Relaxed crystal structures

Sm2(SeO3)3 (P-1), relaxed in r2SCAN+D4:
{"group": "P-1", "cell": {"a": 6.961, "b": 7.855, "c": 9.034, "alpha": 70.52, "beta": 75.59, "gamma": 63.85}, "sites": [["Sm", "2i", 0.1281, 0.3498, 0.3212], ["Sm", "2i", 0.2755, 0.6866, 0.8703], ["Se", "2i", 0.0461, 0.8265, 0.2561], ["Se", "2i", 0.3118, 0.2305, 0.9609], ["Se", "2i", 0.3729, 0.7772, 0.4858], ["O", "2i", 0.0408, 0.3323, 0.5927], ["O", "2i", 0.1077, 0.2151, 0.1052], ["O", "2i", 0.1398, 0.7913, 0.6141], ["O", "2i", 0.1751, 0.0206, 0.8362], ["O", "2i", 0.1832, 0.6622, 0.1436], ["O", "2i", 0.2006, 0.4357, 0.8189], ["O", "2i", 0.3379, 0.01, 0.4093], ["O", "2i", 0.4021, 0.3405, 0.0528], ["O", "2i", 0.4666, 0.3176, 0.363]]}

La2O2Se (P-3m1), relaxed in r2SCAN+D4:
{"group": "P-3m1", "cell": {"a": 4.082, "c": 7.154}, "sites": [["La", "2d", "1/3", "2/3", 0.2882], ["O", "2d", "1/3", "2/3", 0.624], ["Se", "1a", 0, 0, 0]]}

Au2O(SeO3)2 (Pba2), relaxed in r2SCAN+D4:
{"group": "Pba2", "cell": {"a": 6.96, "b": 11.413, "c": 4.018}, "sites": [["Au", "4c", 0.1929, 0.0642, 0], ["Se", "4c", 0.1049, 0.3274, 0.2608], ["O", "2a", 0, 0, 0.6939], ["O", "4c", 0.0334, 0.2103, 0.0159], ["O", "4c", 0.1218, 0.6247, 0.355], ["O", "4c", 0.1594, 0.4169, 0.9294]]}

NdOSe (Cmce), relaxed in r2SCAN+D4:
{"group": "Cmce", "cell": {"a": 13.247, "b": 5.989, "c": 5.981}, "sites": [["Nd", "8d", 0.1673, 0, 0], ["O", "8e", 0.25, 0.2435, 0.25], ["Se", "8f", 0, 0.1403, 0.6408]]}

Ge(SeO3)2 (P21/c), relaxed in r2SCAN+D4:
{"group": "P2_1/c", "cell": {"a": 5.059, "b": 6.762, "c": 8.793, "beta": 124.09}, "sites": [["Ge", "2a", 0, 0, 0], ["Se", "4e", 0.3161, 0.1752, 0.8003], ["O", "4e", 0.1962, 0.0834, 0.2446], ["O", "4e", 0.2829, 0.7188, 0.5827], ["O", "4e", 0.2897, 0.1625, 0.9876]]}

LaBiOSe2 (P4/nmm), relaxed in r2SCAN+D4:
{"group": "P4/nmm", "origin": 2, "cell": {"a": 4.123, "c": 14.701}, "sites": [["La", "2c", 0.25, 0.25, 0.0825], ["Bi", "2c", 0.25, 0.25, 0.6333], ["O", "2a", 0.75, 0.25, 0], ["Se", "2c", 0.25, 0.25, 0.3978], ["Se", "2c", 0.25, 0.25, 0.812]]}

YBiOSe2 (P4/nmm), relaxed in r2SCAN+D4:
{"group": "P4/nmm", "origin": 2, "cell": {"a": 3.992, "c": 14.708}, "sites": [["Y", "2c", 0.25, 0.25, 0.0729], ["Bi", "2c", 0.25, 0.25, 0.6412], ["O", "2a", 0.75, 0.25, 0], ["Se", "2c", 0.25, 0.25, 0.4009], ["Se", "2c", 0.25, 0.25, 0.8209]]}

Au2(SeO3)2(SeO4) (Cmc21), relaxed in r2SCAN+D4:
{"group": "Cmc2_1", "cell": {"a": 16.81, "b": 6.299, "c": 8.345}, "sites": [["Au", "8b", 0.1595, 0.0311, 0], ["Se", "4a", 0, 0.1364, 0.6536], ["Se", "8b", 0.1611, 0.4603, 0.3798], ["O", "4a", 0, 0.2357, 0.4754], ["O", "4a", 0, 0.2908, 0.8073], ["O", "8b", 0.0789, 0.0346, 0.1759], ["O", "8b", 0.1532, 0.3447, 0.0216], ["O", "8b", 0.1695, 0.2789, 0.5344], ["O", "8b", 0.24, 0.0274, 0.8236]]}

Si(SeO3)2 (P21/c), relaxed in r2SCAN+D4:
{"group": "P2_1/c", "cell": {"a": 4.927, "b": 6.657, "c": 8.551, "beta": 124.29}, "sites": [["Si", "2a", 0, 0, 0], ["Se", "4e", 0.306, 0.1671, 0.7912], ["O", "4e", 0.1907, 0.0865, 0.2357], ["O", "4e", 0.2808, 0.7077, 0.5851], ["O", "4e", 0.274, 0.1559, 0.982]]}
